Relaxed structures from a DFT study of an adatom of In on free-standing monolayer 2H-MoSe2

They can include metastable forms and reference structures, such as a clean host or a free molecule. Learned potentials proposed many of the starting structures, and made any amorphous part.

A slab (InMo36Se72, charge +1), relaxed in r2SCAN+rVV10:
109
Lattice="19.822 0 0 -9.911 17.1663 0 0 0 19" pbc="T T F"
Se 3.305 1.91 6.648
Se 6.608 1.908 6.638
Se 9.912 1.908 6.64
Se 13.215 1.91 6.65
Se 1.655 4.767 6.649
Se 4.956 4.768 6.64
Se 8.259 4.768 6.636
Se 11.562 4.768 6.641
Se 14.863 4.767 6.65
Se -3.305 7.624 6.645
Se 0.001 7.624 6.645
Se 3.305 7.629 6.64
Se 6.608 7.629 6.636
Se 9.91 7.628 6.636
Se 13.213 7.628 6.639
Se -4.957 10.489 6.639
Se -1.651 10.488 6.64
Se 1.654 10.49 6.64
Se 4.957 10.49 6.641
Se 8.259 10.488 6.641
Se 11.561 10.489 6.639
Se 9.909 13.348 6.649
Se -6.611 13.352 6.644
Se -3.305 13.352 6.639
Se 0.004 13.353 6.64
Se 3.31 13.354 6.646
Se -4.96 16.215 6.644
Se -1.651 16.214 6.639
Se 1.658 16.216 6.646
Se 0.003 1.908 6.671
Se 16.517 1.909 6.672
Se -1.652 4.763 6.657
Se 6.61 13.349 6.65
Se -8.263 16.214 6.656
Se 4.962 16.215 6.659
Se 8.26 16.209 6.671
Mo 3.304 0.004 8.309
Mo 6.608 0.002 8.298
Mo 9.911 0.001 8.299
Mo 13.216 0.004 8.311
Mo -1.65 2.869 8.325
Mo 1.669 2.869 8.314
Mo 4.961 2.862 8.301
Mo 8.259 2.862 8.296
Mo 11.558 2.862 8.303
Mo 14.85 2.87 8.316
Mo 0.003 5.72 8.31
Mo 3.308 5.725 8.302
Mo 6.609 5.722 8.295
Mo 9.909 5.722 8.296
Mo 13.21 5.725 8.303
Mo 16.515 5.72 8.31
Mo -1.652 8.581 8.3
Mo 1.654 8.582 8.299
Mo 4.957 8.582 8.297
Mo 8.259 8.58 8.296
Mo 11.56 8.581 8.296
Mo 14.864 8.582 8.299
Mo -3.304 11.443 8.296
Mo 0.001 11.444 8.297
Mo 3.306 11.443 8.3
Mo 6.607 11.438 8.303
Mo 9.911 11.437 8.302
Mo 13.213 11.441 8.298
Mo -4.956 14.305 8.299
Mo -1.651 14.306 8.296
Mo 1.655 14.306 8.301
Mo 4.959 14.303 8.311
Mo 8.26 14.286 8.316
Mo 11.561 14.302 8.309
Mo -9.903 17.161 8.324
Mo 6.604 17.162 8.325
Se 0.017 1.915 9.97
Se 3.323 1.911 9.966
Se 6.614 1.908 9.956
Se 9.905 1.908 9.957
Se 13.197 1.912 9.968
Se 16.504 1.917 9.97
Se -1.652 4.783 9.975
Se 1.665 4.782 9.967
Se 4.963 4.772 9.957
Se 8.259 4.769 9.953
Se 11.555 4.772 9.958
Se 14.853 4.783 9.968
Se -3.307 7.635 9.96
Se 0.003 7.635 9.96
Se 3.308 7.633 9.957
Se 6.609 7.627 9.954
Se 9.909 7.627 9.954
Se 13.21 7.634 9.957
Se -4.955 10.49 9.955
Se -1.652 10.492 9.955
Se 1.652 10.49 9.956
Se 4.954 10.484 9.958
Se 8.259 10.48 9.958
Se 11.565 10.483 9.957
Se -6.603 13.345 9.959
Se 3.301 13.346 9.961
Se 6.603 13.332 9.968
Se 9.918 13.332 9.967
Se -3.302 13.351 9.954
Se 0 13.351 9.955
Se -8.245 16.204 9.974
Se -4.949 16.211 9.958
Se -1.652 16.212 9.955
Se 1.646 16.212 9.96
Se 4.945 16.205 9.975
Se 8.262 16.194 9.971
In 18.166 0.957 12.364

A slab (InMo36Se72, charge +1), relaxed in HSE06:
109
Lattice="19.6876 0 0 -9.8438 17.05 0 0 0 19" pbc="T T F"
Se 6.563 1.897 6.645
Se 9.844 1.896 6.639
Se 13.125 1.897 6.645
Se 4.924 4.736 6.646
Se 8.204 4.737 6.639
Se 11.484 4.737 6.639
Se 14.764 4.736 6.645
Se -3.282 7.576 6.641
Se 0 7.572 6.645
Se 3.283 7.576 6.642
Se 6.564 7.577 6.64
Se 9.844 7.577 6.639
Se 13.124 7.577 6.639
Se -4.923 10.419 6.641
Se -1.641 10.419 6.64
Se 1.642 10.419 6.64
Se 4.924 10.419 6.641
Se 8.205 10.418 6.645
Se 11.483 10.418 6.645
Se -3.286 13.264 6.644
Se 0 13.262 6.64
Se 3.286 13.264 6.645
Se -1.641 16.105 6.641
Se 1.642 16.105 6.641
Se 0 1.889 6.683
Se 3.284 1.897 6.658
Se 16.404 1.896 6.658
Se -1.643 4.73 6.654
Se 1.644 4.73 6.654
Se -6.569 13.262 6.653
Se 6.569 13.262 6.654
Se 9.844 13.258 6.657
Se -8.208 16.106 6.682
Se -4.925 16.108 6.653
Se 4.926 16.108 6.654
Se 8.209 16.106 6.683
Mo 0 0 8.339
Mo 3.292 0.012 8.316
Mo 6.567 0.002 8.298
Mo 9.844 0.002 8.291
Mo 13.121 0.002 8.298
Mo 16.396 0.012 8.316
Mo 1.657 2.845 8.316
Mo 4.929 2.846 8.304
Mo 8.206 2.844 8.292
Mo 11.482 2.844 8.292
Mo 14.759 2.846 8.304
Mo 18.032 2.845 8.316
Mo 0 5.68 8.302
Mo 3.286 5.686 8.298
Mo 6.566 5.685 8.293
Mo 9.844 5.684 8.29
Mo 13.122 5.685 8.292
Mo 16.403 5.686 8.298
Mo -4.923 8.524 8.291
Mo -1.641 8.524 8.292
Mo 1.642 8.524 8.292
Mo 4.924 8.524 8.292
Mo 8.204 8.522 8.292
Mo 11.484 8.522 8.292
Mo -6.562 11.362 8.298
Mo -3.282 11.366 8.292
Mo 0 11.367 8.29
Mo 3.283 11.366 8.292
Mo 6.563 11.362 8.298
Mo 9.844 11.359 8.303
Mo -4.924 14.21 8.301
Mo -1.64 14.21 8.292
Mo 1.641 14.21 8.292
Mo 4.925 14.21 8.302
Mo 8.208 14.193 8.316
Mo 11.48 14.193 8.315
Se 6.575 1.898 9.949
Se 9.844 1.896 9.943
Se 13.113 1.898 9.949
Se 4.931 4.745 9.949
Se 8.207 4.738 9.943
Se 11.482 4.738 9.943
Se 14.757 4.745 9.949
Se -3.283 7.583 9.945
Se 0 7.582 9.945
Se 3.284 7.583 9.945
Se 6.564 7.577 9.943
Se 9.844 7.574 9.943
Se 13.124 7.577 9.943
Se -4.918 10.415 9.945
Se -1.64 10.42 9.942
Se 1.64 10.42 9.942
Se 4.919 10.415 9.945
Se 8.201 10.408 9.949
Se 11.488 10.408 9.949
Se -3.277 13.259 9.945
Se 0 13.261 9.942
Se 3.278 13.259 9.945
Se -1.634 16.102 9.944
Se 1.635 16.102 9.945
Se 0 1.926 9.965
Se 3.304 1.907 9.966
Se 16.385 1.907 9.966
Se -1.649 4.752 9.955
Se 1.65 4.752 9.955
Se -6.553 13.246 9.954
Se 6.554 13.246 9.954
Se 9.844 13.237 9.965
Se -8.175 16.087 9.965
Se -4.903 16.103 9.954
Se 4.904 16.103 9.954
Se 8.176 16.087 9.965
In 0 -0.001 12.361

A slab (InMo36Se72, charge +1), relaxed in HSE06:
109
Lattice="19.6876 0 0 -9.8438 17.05 0 0 0 19" pbc="T T F"
Se 0.004 1.896 6.623
Se 3.283 1.899 6.604
Se 6.563 1.896 6.596
Se 9.844 1.895 6.597
Se 13.125 1.898 6.607
Se 16.404 1.897 6.624
Se -1.641 4.733 6.611
Se 1.645 4.736 6.605
Se 4.924 4.737 6.597
Se 8.204 4.737 6.594
Se 11.484 4.736 6.598
Se 14.762 4.735 6.606
Se -3.283 7.574 6.601
Se 0.001 7.574 6.602
Se 3.283 7.578 6.598
Se 6.563 7.578 6.595
Se 9.843 7.577 6.594
Se 13.124 7.577 6.597
Se -4.922 10.419 6.596
Se -1.64 10.418 6.597
Se 1.642 10.419 6.598
Se 4.923 10.419 6.598
Se 8.203 10.418 6.599
Se 11.483 10.418 6.596
Se -6.565 13.261 6.6
Se -3.282 13.262 6.596
Se 0.003 13.262 6.597
Se 3.286 13.262 6.603
Se 6.566 13.258 6.607
Se 9.841 13.257 6.605
Se -8.206 16.104 6.609
Se -4.924 16.105 6.6
Se -1.64 16.104 6.596
Se 1.644 16.106 6.602
Se 4.926 16.105 6.613
Se 8.203 16.099 6.624
Mo 6.563 0.002 8.247
Mo 9.843 0.002 8.249
Mo 8.203 2.843 8.246
Mo 6.565 5.684 8.246
Mo 9.843 5.684 8.247
Mo -4.924 8.525 8.249
Mo -1.641 8.524 8.25
Mo 1.643 8.525 8.249
Mo 4.924 8.524 8.248
Mo 8.203 8.523 8.247
Mo 11.482 8.524 8.247
Mo -6.563 11.364 8.248
Mo -3.281 11.367 8.246
Mo 0.001 11.367 8.247
Mo -4.923 14.209 8.248
Mo -1.64 14.209 8.246
Mo 3.282 0.003 8.256
Mo 13.125 0.003 8.259
Mo -1.64 2.849 8.269
Mo 1.655 2.85 8.263
Mo 4.927 2.844 8.251
Mo 11.48 2.844 8.253
Mo 14.753 2.85 8.265
Mo 0.003 5.683 8.258
Mo 3.286 5.686 8.252
Mo 13.121 5.686 8.253
Mo 16.403 5.683 8.258
Mo 3.282 11.365 8.25
Mo 6.562 11.362 8.253
Mo 9.844 11.361 8.252
Mo 1.642 14.209 8.251
Mo 4.925 14.207 8.259
Mo 8.204 14.192 8.265
Mo 11.483 14.205 8.256
Mo -9.837 17.046 8.269
Mo 6.558 17.047 8.271
Se 0.012 1.9 9.908
Se 3.3 1.898 9.907
Se 6.568 1.895 9.899
Se 9.838 1.895 9.9
Se 13.108 1.898 9.909
Se 16.398 1.901 9.91
Se 1.653 4.749 9.908
Se 4.93 4.74 9.901
Se 8.203 4.737 9.897
Se 11.477 4.74 9.901
Se -1.641 4.751 9.913
Se 14.754 4.751 9.909
Se -3.284 7.584 9.902
Se 0.002 7.583 9.902
Se 3.285 7.582 9.9
Se 6.564 7.577 9.898
Se 9.843 7.577 9.898
Se 13.121 7.583 9.9
Se -4.921 10.42 9.898
Se -1.641 10.421 9.897
Se 1.64 10.42 9.899
Se 4.92 10.414 9.901
Se 8.204 10.411 9.902
Se 11.487 10.414 9.9
Se 6.558 13.244 9.91
Se 9.851 13.243 9.908
Se -6.558 13.255 9.9
Se -3.28 13.261 9.897
Se -0.001 13.261 9.898
Se 3.278 13.256 9.903
Se -8.189 16.095 9.911
Se -4.916 16.102 9.9
Se -1.641 16.102 9.898
Se 1.634 16.102 9.903
Se 4.91 16.096 9.914
Se 8.205 16.091 9.909
In 18.045 0.948 12.406

A slab (InMo36Se72, net moment 1 μB), relaxed in HSE06:
109
Lattice="19.6876 0 0 -9.8438 17.05 0 0 0 19" pbc="T T F"
Se 3.272 1.896 6.712
Se 6.555 1.892 6.7
Se 9.844 1.891 6.692
Se 13.133 1.892 6.7
Se 16.416 1.896 6.713
Se 0 1.956 6.687
Se 4.919 4.734 6.697
Se 8.202 4.73 6.692
Se 11.486 4.73 6.692
Se 14.769 4.734 6.697
Se -1.645 4.75 6.706
Se 1.645 4.75 6.706
Se -3.28 7.583 6.693
Se 0 7.584 6.695
Se 3.281 7.583 6.693
Se 6.56 7.571 6.692
Se 9.844 7.569 6.691
Se 13.128 7.571 6.692
Se -4.919 10.416 6.693
Se -1.64 10.424 6.693
Se 1.641 10.424 6.693
Se 4.919 10.416 6.693
Se 8.198 10.405 6.699
Se 11.49 10.405 6.699
Se -6.562 13.248 6.696
Se 6.563 13.248 6.696
Se 9.844 13.225 6.703
Se -3.288 13.264 6.7
Se 0 13.264 6.693
Se 3.288 13.264 6.7
Se -4.938 16.105 6.705
Se -1.644 16.103 6.695
Se 1.645 16.103 6.695
Se 4.938 16.105 6.705
Se -8.236 16.091 6.757
Se 8.236 16.092 6.756
Mo 9.844 -0.001 8.343
Mo 8.204 2.838 8.343
Mo 11.484 2.838 8.343
Mo -3.287 5.697 8.349
Mo 3.287 5.697 8.349
Mo 6.562 5.678 8.343
Mo 9.844 5.676 8.341
Mo 13.126 5.678 8.344
Mo -4.92 8.523 8.344
Mo -1.64 8.531 8.345
Mo 1.641 8.531 8.345
Mo 4.92 8.523 8.344
Mo 8.201 8.51 8.344
Mo 11.487 8.51 8.344
Mo -6.551 11.356 8.35
Mo -3.281 11.365 8.345
Mo 0 11.371 8.343
Mo 3.281 11.365 8.345
Mo 6.551 11.356 8.35
Mo -1.64 14.209 8.344
Mo 1.64 14.209 8.344
Mo -3.283 17.046 8.349
Mo 3.283 17.046 8.349
Mo 3.291 0.014 8.365
Mo 16.397 0.014 8.365
Mo 0 0.143 8.377
Mo 4.92 2.847 8.354
Mo 14.768 2.847 8.354
Mo -1.645 2.867 8.366
Mo 1.645 2.867 8.366
Mo 0 5.699 8.354
Mo 9.844 11.335 8.354
Mo 8.209 14.121 8.364
Mo 11.479 14.12 8.364
Mo -4.93 14.207 8.354
Mo 4.93 14.207 8.354
Se 3.291 1.907 10.012
Se 6.567 1.894 9.996
Se 9.844 1.892 9.993
Se 13.121 1.894 9.996
Se 16.397 1.907 10.013
Se 4.926 4.743 9.999
Se 8.204 4.731 9.992
Se 11.484 4.731 9.992
Se 14.762 4.743 9.999
Se -1.651 4.769 10.005
Se 1.651 4.769 10.005
Se -3.282 7.589 9.998
Se 0 7.593 9.999
Se 3.282 7.589 9.997
Se 6.56 7.57 9.993
Se 9.844 7.566 9.993
Se 13.128 7.57 9.993
Se -4.915 10.411 9.998
Se -1.639 10.424 9.994
Se 1.639 10.424 9.994
Se 4.915 10.411 9.998
Se 8.194 10.394 9.997
Se 11.494 10.394 9.997
Se -6.549 13.235 10.015
Se 6.549 13.235 10.015
Se 9.844 13.202 10.021
Se -3.279 13.26 9.994
Se 0 13.263 9.994
Se 3.28 13.26 9.994
Se -8.206 16.078 9.986
Se -4.917 16.102 10.005
Se -1.638 16.101 9.995
Se 1.639 16.101 9.995
Se 4.917 16.102 10.005
Se 8.206 16.078 9.987
Se 0 1.987 10.061
In 9.844 16.946 12.313

A slab (InMo36Se72, charge +1), relaxed in HSE06:
109
Lattice="19.6876 0 0 -9.8438 17.05 0 0 0 19" pbc="T T F"
Se 6.562 1.895 6.645
Se 9.844 1.895 6.638
Se 13.126 1.895 6.645
Se 4.923 4.734 6.645
Se 8.204 4.736 6.638
Se 11.484 4.736 6.638
Se 14.764 4.734 6.645
Se -3.282 7.575 6.641
Se 0 7.571 6.645
Se 3.282 7.575 6.641
Se 6.564 7.576 6.639
Se 9.844 7.577 6.638
Se 13.124 7.576 6.639
Se -4.924 10.419 6.641
Se -1.642 10.418 6.64
Se 1.642 10.418 6.64
Se 4.924 10.419 6.641
Se 8.205 10.418 6.646
Se 11.483 10.418 6.646
Se -3.286 13.263 6.645
Se 0 13.262 6.639
Se 3.287 13.263 6.645
Se -1.642 16.104 6.641
Se 1.642 16.104 6.641
Se 0 1.888 6.685
Se 3.284 1.895 6.659
Se 16.404 1.895 6.659
Se -1.643 4.729 6.655
Se 1.643 4.729 6.655
Se -6.569 13.261 6.655
Se 6.569 13.261 6.655
Se 9.844 13.258 6.659
Se -8.208 16.105 6.686
Se -4.926 16.107 6.655
Se 4.926 16.107 6.655
Se 8.209 16.105 6.686
Mo 0 -0.001 8.341
Mo 3.293 0.011 8.318
Mo 6.567 0.001 8.298
Mo 9.844 0.001 8.291
Mo 13.121 0.001 8.298
Mo 16.395 0.011 8.318
Mo 1.656 2.844 8.318
Mo 4.929 2.845 8.304
Mo 8.206 2.843 8.291
Mo 11.482 2.843 8.291
Mo 14.759 2.845 8.304
Mo 18.031 2.844 8.318
Mo 0 5.679 8.302
Mo 3.286 5.685 8.298
Mo 6.566 5.683 8.291
Mo 9.844 5.683 8.289
Mo 13.122 5.683 8.291
Mo 16.402 5.685 8.298
Mo -1.642 8.523 8.292
Mo 1.642 8.523 8.292
Mo 4.924 8.523 8.291
Mo 8.204 8.521 8.291
Mo 11.484 8.521 8.291
Mo 14.764 8.523 8.291
Mo -3.283 11.365 8.292
Mo 0 11.366 8.289
Mo 3.283 11.365 8.292
Mo 6.562 11.361 8.298
Mo 9.844 11.358 8.304
Mo 13.126 11.361 8.298
Mo -4.924 14.209 8.302
Mo -1.64 14.209 8.292
Mo 1.641 14.209 8.292
Mo 4.925 14.209 8.302
Mo 8.208 14.192 8.318
Mo 11.48 14.192 8.318
Se 6.575 1.897 9.948
Se 9.844 1.895 9.942
Se 13.113 1.897 9.948
Se 4.931 4.744 9.948
Se 8.207 4.737 9.941
Se 11.481 4.737 9.941
Se 14.757 4.744 9.948
Se -3.284 7.583 9.944
Se 0 7.582 9.945
Se 3.284 7.583 9.944
Se 6.564 7.576 9.942
Se 9.844 7.573 9.942
Se 13.124 7.576 9.942
Se -4.918 10.413 9.944
Se -1.64 10.419 9.941
Se 1.64 10.419 9.941
Se 4.918 10.413 9.944
Se 8.2 10.406 9.948
Se 11.488 10.406 9.948
Se -3.277 13.258 9.944
Se 0 13.259 9.941
Se 3.277 13.258 9.944
Se -1.634 16.101 9.944
Se 1.634 16.101 9.944
Se 0 1.927 9.967
Se 3.304 1.907 9.967
Se 16.384 1.907 9.967
Se -1.65 4.752 9.955
Se 1.65 4.752 9.955
Se -6.553 13.244 9.955
Se 6.553 13.244 9.955
Se 9.844 13.235 9.967
Se -8.175 16.085 9.967
Se -4.903 16.101 9.955
Se 4.903 16.101 9.955
Se 8.175 16.085 9.967
In 0 0.003 12.362

A slab (InMo36Se72, charge +1), relaxed in rev-vdW-DF2:
109
Lattice="19.8217 0 0 -9.9108 17.1661 0 0 0 19" pbc="T T F"
Se 3.308 1.909 6.647
Se 6.609 1.91 6.635
Se 9.912 1.91 6.629
Se 13.216 1.911 6.636
Se 16.516 1.91 6.647
Se -1.655 4.763 6.644
Se 1.655 4.763 6.644
Se 4.958 4.767 6.635
Se 8.261 4.769 6.628
Se 11.562 4.77 6.629
Se 14.864 4.769 6.636
Se -3.306 7.629 6.632
Se -0.001 7.624 6.636
Se 3.304 7.627 6.632
Se 6.608 7.628 6.629
Se 9.91 7.629 6.629
Se 13.213 7.63 6.63
Se -4.958 10.491 6.632
Se -1.654 10.49 6.631
Se 1.652 10.49 6.631
Se 4.957 10.49 6.631
Se 8.26 10.489 6.635
Se 11.56 10.49 6.636
Se 9.911 13.348 6.647
Se -6.614 13.352 6.644
Se -3.309 13.355 6.636
Se 0.001 13.353 6.631
Se 3.309 13.355 6.635
Se 6.614 13.352 6.644
Se -4.958 16.218 6.644
Se -1.651 16.215 6.632
Se 1.654 16.215 6.632
Se 4.96 16.219 6.644
Se 0.001 1.901 6.675
Se -8.265 16.216 6.675
Se 8.266 16.217 6.675
Mo 3.317 0.014 8.328
Mo 6.613 0.003 8.31
Mo 9.912 0.003 8.304
Mo 13.211 0.004 8.31
Mo 16.507 0.014 8.328
Mo 1.671 2.865 8.328
Mo 4.963 2.865 8.316
Mo 8.263 2.864 8.305
Mo 11.561 2.864 8.305
Mo 14.86 2.866 8.317
Mo 18.154 2.866 8.328
Mo 0 5.718 8.315
Mo 3.309 5.724 8.31
Mo 6.611 5.723 8.305
Mo 9.911 5.722 8.302
Mo 13.211 5.724 8.305
Mo 16.513 5.725 8.311
Mo -1.654 8.582 8.305
Mo 1.653 8.582 8.305
Mo 4.957 8.582 8.304
Mo 8.259 8.579 8.305
Mo 11.561 8.58 8.305
Mo 14.864 8.583 8.305
Mo -3.306 11.444 8.305
Mo 0 11.444 8.303
Mo 3.305 11.444 8.305
Mo 6.607 11.439 8.31
Mo 9.91 11.437 8.316
Mo 13.213 11.439 8.311
Mo -4.959 14.307 8.315
Mo -1.652 14.307 8.305
Mo 1.653 14.308 8.305
Mo 4.96 14.308 8.314
Mo 8.265 14.289 8.328
Mo 11.557 14.288 8.328
Mo 0 0 8.358
Se 0.001 1.948 9.999
Se 3.327 1.92 10.002
Se 6.621 1.911 9.984
Se 9.912 1.91 9.978
Se 13.203 1.912 9.984
Se 16.497 1.921 10.002
Se -1.662 4.785 9.99
Se 1.662 4.784 9.99
Se 4.965 4.777 9.983
Se 8.263 4.771 9.978
Se 11.56 4.771 9.978
Se 14.857 4.778 9.984
Se -3.307 7.636 9.98
Se 0 7.634 9.98
Se 3.306 7.634 9.98
Se 6.608 7.628 9.978
Se 9.91 7.626 9.978
Se 13.212 7.63 9.978
Se -4.953 10.486 9.98
Se -1.652 10.491 9.977
Se 1.651 10.491 9.977
Se 4.952 10.485 9.979
Se 8.255 10.478 9.984
Se 11.564 10.479 9.984
Se -6.599 13.336 9.99
Se 3.301 13.35 9.98
Se 6.599 13.336 9.989
Se 9.911 13.326 10.002
Se -3.3 13.35 9.98
Se 0.001 13.351 9.977
Se -8.224 16.193 9.999
Se -4.936 16.213 9.99
Se -1.645 16.213 9.98
Se 1.647 16.213 9.98
Se 4.938 16.214 9.989
Se 8.224 16.193 10
In 0.002 0 12.372

A slab (InMo36Se72, charge -1, net moment 2 μB), relaxed in HSE06:
109
Lattice="19.6876 0 0 -9.8438 17.05 0 0 0 19" pbc="T T F"
Se 0 1.904 6.733
Se 3.292 1.902 6.712
Se 6.565 1.895 6.712
Se 9.844 1.893 6.706
Se 13.123 1.895 6.712
Se 16.396 1.901 6.713
Se -1.643 4.738 6.717
Se 1.643 4.739 6.717
Se 4.924 4.738 6.712
Se 8.204 4.736 6.706
Se 11.484 4.736 6.706
Se 14.764 4.737 6.712
Se -3.281 7.58 6.709
Se 0 7.577 6.711
Se 3.281 7.581 6.709
Se 6.561 7.578 6.706
Se 9.844 7.576 6.706
Se 13.127 7.578 6.706
Se -4.919 10.418 6.709
Se -1.639 10.42 6.709
Se 1.64 10.42 6.709
Se 4.919 10.418 6.709
Se 8.202 10.416 6.712
Se 11.485 10.416 6.712
Se 9.844 13.245 6.712
Se -6.562 13.257 6.717
Se -3.282 13.261 6.711
Se 0 13.26 6.709
Se 3.282 13.261 6.711
Se 6.562 13.257 6.717
Se -8.199 16.099 6.738
Se -4.92 16.103 6.717
Se -1.639 16.101 6.71
Se 1.639 16.101 6.709
Se 4.92 16.103 6.718
Se 8.198 16.098 6.737
Mo -0.003 0.009 8.367
Mo 3.31 0.031 8.368
Mo 6.57 -0.001 8.36
Mo 9.844 0.001 8.356
Mo 13.118 -0.001 8.36
Mo 16.379 0.03 8.369
Mo 4.929 2.846 8.363
Mo 8.208 2.842 8.355
Mo 11.48 2.842 8.355
Mo 14.759 2.845 8.363
Mo 1.679 2.853 8.368
Mo 18.009 2.851 8.368
Mo -3.284 5.691 8.36
Mo 0 5.689 8.363
Mo 3.284 5.691 8.36
Mo 6.566 5.687 8.355
Mo 9.844 5.683 8.353
Mo 13.122 5.687 8.355
Mo -1.638 8.526 8.357
Mo 1.639 8.526 8.357
Mo 4.923 8.524 8.356
Mo 8.201 8.519 8.355
Mo 11.487 8.519 8.355
Mo 14.765 8.523 8.356
Mo -6.557 11.36 8.36
Mo -3.278 11.368 8.357
Mo 0 11.366 8.356
Mo 3.279 11.367 8.357
Mo 6.557 11.36 8.36
Mo 9.844 11.357 8.363
Mo -4.917 14.205 8.364
Mo -1.64 14.205 8.357
Mo 1.64 14.205 8.357
Mo 4.917 14.204 8.364
Mo 8.214 14.164 8.368
Mo 11.473 14.163 8.368
Se 0 1.922 10.012
Se 3.308 1.911 10.025
Se 6.574 1.897 10.005
Se 9.844 1.894 10.004
Se 13.115 1.897 10.005
Se 16.38 1.91 10.025
Se 4.93 4.744 10.005
Se 8.206 4.737 10.001
Se 11.482 4.737 10.001
Se 14.758 4.744 10.005
Se -1.647 4.75 10.009
Se 1.648 4.75 10.009
Se -3.283 7.584 10.005
Se 0 7.583 10.008
Se 3.283 7.584 10.005
Se 6.562 7.577 10.004
Se 9.844 7.574 10.001
Se 13.125 7.577 10.004
Se -4.917 10.414 10.005
Se -1.639 10.42 10.005
Se 1.639 10.42 10.005
Se 4.917 10.414 10.005
Se 8.199 10.407 10.005
Se 11.488 10.407 10.005
Se -6.554 13.248 10.01
Se 6.554 13.247 10.01
Se 9.844 13.227 10.025
Se -3.276 13.258 10.008
Se 0 13.259 10.005
Se 3.276 13.258 10.008
Se -8.183 16.09 10.007
Se -4.907 16.102 10.009
Se -1.635 16.101 10.005
Se 1.635 16.101 10.005
Se 4.908 16.101 10.009
Se 8.182 16.089 10.009
In 9.848 17.036 12.294

A slab (InMo36Se72, charge -1), relaxed in HSE06:
109
Lattice="19.6876 0 0 -9.8438 17.05 0 0 0 19" pbc="T T F"
Se 9.928 13.205 6.678
Se -0.015 1.868 6.808
Se 3.266 1.881 6.798
Se 6.552 1.897 6.785
Se 9.835 1.902 6.781
Se 13.113 1.914 6.788
Se 16.394 1.921 6.773
Se -1.642 4.727 6.798
Se 1.638 4.725 6.794
Se 4.917 4.739 6.784
Se 8.198 4.746 6.781
Se 11.479 4.748 6.783
Se 14.763 4.743 6.788
Se -3.275 7.574 6.784
Se 0.004 7.571 6.785
Se 3.286 7.583 6.782
Se 6.569 7.595 6.785
Se 9.848 7.588 6.78
Se 13.133 7.579 6.782
Se -4.908 10.41 6.78
Se -1.635 10.413 6.782
Se 1.648 10.421 6.785
Se 4.937 10.444 6.779
Se 8.217 10.443 6.788
Se 11.499 10.414 6.797
Se -6.553 13.247 6.797
Se -3.279 13.254 6.784
Se -0.004 13.258 6.78
Se 3.269 13.265 6.767
Se 6.603 13.333 6.846
Se -8.23 16.078 6.827
Se -4.932 16.099 6.788
Se -1.652 16.101 6.782
Se 1.619 16.104 6.784
Se 4.88 16.128 6.784
Se 8.149 16.073 6.863
Mo 6.556 -0.001 8.434
Mo 9.826 0.006 8.43
Mo 13.089 0.018 8.435
Mo 16.294 0.082 8.449
Mo 4.915 2.845 8.437
Mo 8.196 2.849 8.43
Mo 11.469 2.858 8.432
Mo 14.766 2.858 8.443
Mo -3.283 5.688 8.439
Mo 0.001 5.681 8.441
Mo 3.284 5.687 8.435
Mo 6.559 5.692 8.43
Mo 9.839 5.695 8.431
Mo 13.123 5.692 8.434
Mo -4.913 8.522 8.435
Mo -1.633 8.521 8.434
Mo 1.643 8.523 8.432
Mo 4.923 8.541 8.429
Mo 8.218 8.539 8.432
Mo 11.495 8.514 8.435
Mo -6.533 11.348 8.439
Mo -3.274 11.357 8.434
Mo 0.001 11.365 8.431
Mo 3.288 11.379 8.431
Mo 6.574 11.375 8.432
Mo 9.87 11.398 8.445
Mo 8.458 14.097 8.442
Mo 11.454 14.123 8.446
Mo -4.907 14.206 8.439
Mo -1.642 14.203 8.432
Mo 1.631 14.197 8.432
Mo 4.838 14.26 8.438
Mo -6.553 17.043 8.448
Mo 19.662 0.008 8.471
Mo 1.637 2.834 8.451
Mo 18.027 2.835 8.451
Se 6.597 13.314 10.028
Se -0.013 1.903 10.116
Se 3.286 1.891 10.093
Se 6.56 1.898 10.08
Se 9.833 1.901 10.079
Se 13.102 1.914 10.085
Se 16.381 1.928 10.127
Se -1.646 4.743 10.088
Se 1.645 4.743 10.09
Se 4.923 4.745 10.083
Se 8.198 4.746 10.078
Se 11.476 4.748 10.081
Se 14.758 4.749 10.088
Se -3.274 7.579 10.087
Se 0.006 7.579 10.085
Se 3.288 7.588 10.08
Se 6.567 7.594 10.074
Se 9.845 7.585 10.085
Se 13.132 7.578 10.087
Se -4.903 10.408 10.092
Se -1.632 10.415 10.083
Se 1.648 10.422 10.076
Se 4.935 10.44 10.081
Se 8.206 10.435 10.085
Se 11.503 10.406 10.082
Se -6.543 13.239 10.085
Se -3.272 13.252 10.086
Se -0.004 13.257 10.083
Se 3.263 13.259 10.1
Se -8.19 16.065 10.09
Se -4.912 16.097 10.091
Se -1.647 16.101 10.08
Se 1.613 16.104 10.08
Se 4.86 16.127 10.097
Se 8.114 16.052 10.052
Se 9.925 13.204 10.221
In 9.718 16.758 12.322
